Relaxed structures: Li4SrBi2

Films of Li4SrBi2 with (10-10) faces were cut to different thicknesses. Each has the bulk's composition, and bare surfaces. Indices refer to the conventional cell of the ordered crystal (R-3m). The in-plane lattice was held at the bulk's, and all atoms relaxed.

The (10-10) surface of Li4SrBi2 (R-3m), 4.1 Å film, relaxed in PBEsol:
21
Lattice="25.3726 0 0 0 4.773 0 0 0 15.7557" pbc="T T F"
Li 13.072 2.386 5.711
Sr 16.732 2.386 5.89
Li 20.918 2.386 6.503
Li 11.905 0 6.94
Li 0.845 2.386 6.88
Bi 10.599 2.386 6.999
Bi 14.769 0 7.092
Li 3.87 2.386 7.433
Bi 23.474 2.386 7.41
Li 19.326 0 7.659
Sr 8.458 0 7.878
Li 22.962 0 8.097
Li 13.045 2.386 8.323
Bi 18.814 2.386 8.345
Bi 2.146 0 8.664
Li 5.01 0 8.816
Bi 6.316 2.386 8.756
Li 16.07 2.386 8.876
Li 21.37 2.386 9.253
Sr 0.183 2.386 9.866
Li 3.843 2.386 10.045

The (10-10) surface of Li4SrBi2 (R-3m), 4.1 Å film, relaxed in r2SCAN:
21
Lattice="25.78 0 0 0 4.8112 0 0 0 15.7557" pbc="T T F"
Li 13.153 2.406 5.796
Sr 16.919 2.406 5.872
Li 21.306 2.406 6.504
Li 0.747 2.406 6.847
Bi 15.018 0 7.131
Li 12.119 0 7.233
Bi 10.862 2.406 7.33
Li 3.763 2.406 7.36
Bi 23.825 2.406 7.509
Li 19.519 0 7.616
Sr 8.593 0 7.878
Li 23.447 0 8.139
Bi 19.142 2.406 8.247
Bi 6.325 2.406 8.426
Li 13.423 2.406 8.396
Li 5.067 0 8.523
Bi 2.168 0 8.625
Li 16.44 2.406 8.909
Li 21.661 2.406 9.251
Sr 0.268 2.406 9.884
Li 4.034 2.406 9.959

The (10-10) surface of Li4SrBi2 (R-3m), 6.9 Å film, relaxed in PBEsol:
35
Lattice="25.3726 0 0 0 4.773 0 0 0 18.5114" pbc="T T F"
Li 12.93 2.386 5.743
Sr 16.683 2.386 5.936
Li 1.004 2.386 6.165
Li 21.029 2.386 6.172
Bi 23.645 2.386 6.301
Bi 14.675 0 6.442
Li 19.252 0 7.071
Li 3.817 2.386 7.149
Li 12.056 0 7.499
Li 23.305 0 7.64
Bi 10.746 2.386 7.565
Bi 2.367 0 7.827
Li 13.752 2.386 8.277
Bi 19.068 2.386 8.397
Li 22.112 2.386 8.734
Li 4.958 0 8.945
Sr 9.007 0 8.992
Sr 0 2.386 9.256
Sr 16.365 0 9.52
Li 20.415 0 9.566
Li 3.26 2.386 9.778
Bi 6.305 2.386 10.114
Li 11.62 2.386 10.234
Bi 23.006 0 10.684
Li 2.068 0 10.872
Bi 14.626 2.386 10.947
Li 13.317 0 11.012
Li 6.121 0 11.441
Li 21.555 2.386 11.363
Bi 10.697 0 12.069
Bi 1.728 2.386 12.21
Li 4.343 2.386 12.339
Li 24.369 2.386 12.346
Sr 8.689 2.386 12.575
Li 12.442 2.386 12.769

The (10-10) surface of Li4SrBi2 (R-3m), 6.9 Å film, relaxed in r2SCAN:
35
Lattice="25.78 0 0 0 4.8112 0 0 0 18.5114" pbc="T T F"
Li 13.161 2.406 5.71
Sr 16.925 2.406 5.883
Li 0.918 2.406 6.099
Li 21.364 2.406 6.159
Bi 23.982 2.406 6.323
Bi 14.903 0 6.391
Li 3.758 2.406 7.048
Li 19.526 0 7.09
Li 12.212 0 7.32
Bi 10.954 2.406 7.547
Li 23.662 0 7.624
Bi 2.431 0 7.808
Li 13.936 2.406 8.275
Bi 19.362 2.406 8.347
Li 22.45 2.406 8.757
Li 5.063 0 8.897
Sr 9.21 0 8.984
Sr 0 2.406 9.256
Sr 16.57 0 9.527
Li 20.717 0 9.614
Li 3.33 2.406 9.754
Bi 6.418 2.406 10.164
Li 11.844 2.406 10.237
Bi 23.349 0 10.704
Li 2.118 0 10.888
Bi 14.826 2.406 10.965
Li 13.568 0 11.192
Li 6.254 0 11.421
Li 22.022 2.406 11.463
Bi 10.877 0 12.12
Bi 1.798 2.406 12.189
Li 4.416 2.406 12.353
Li 24.862 2.406 12.413
Sr 8.855 2.406 12.628
Li 12.619 2.406 12.802
